Relaxed surfaces of Fe2MnGa (Fm-3m)

Miller indices refer to the conventional cell with roughly a = 5.6 Å. A slab's termination, or an adsorbate's site, needn't be the most stable one. Unless it was free, the lattice is the bulk crystal's, which may come from another functional.

A (111) slab (8 Fe, 4 Ga and 4 Mn atoms, net moment 1.7 μB), relaxed in r2SCAN with the first 6 atoms held:
16
Lattice="4.09 0 0 -2.045 3.542 0 0 0 27.2058" pbc="T T F"
Fe 0 0 11.501
Ga 2.045 1.181 12.326
Fe 0 2.361 13.151
Mn 0 0 14.055
Fe 2.045 1.181 14.958
Ga 0 2.361 15.783
Mn 2.045 1.181 6.984
Fe 0 2.361 8.093
Ga 0 0 8.882
Fe 2.045 1.181 9.647
Mn 0 2.361 10.607
Fe 0 0 16.576
Mn 2.045 1.181 17.47
Fe 0 2.361 18.455
Ga 0 0 19.149
Fe 2.045 1.181 19.883
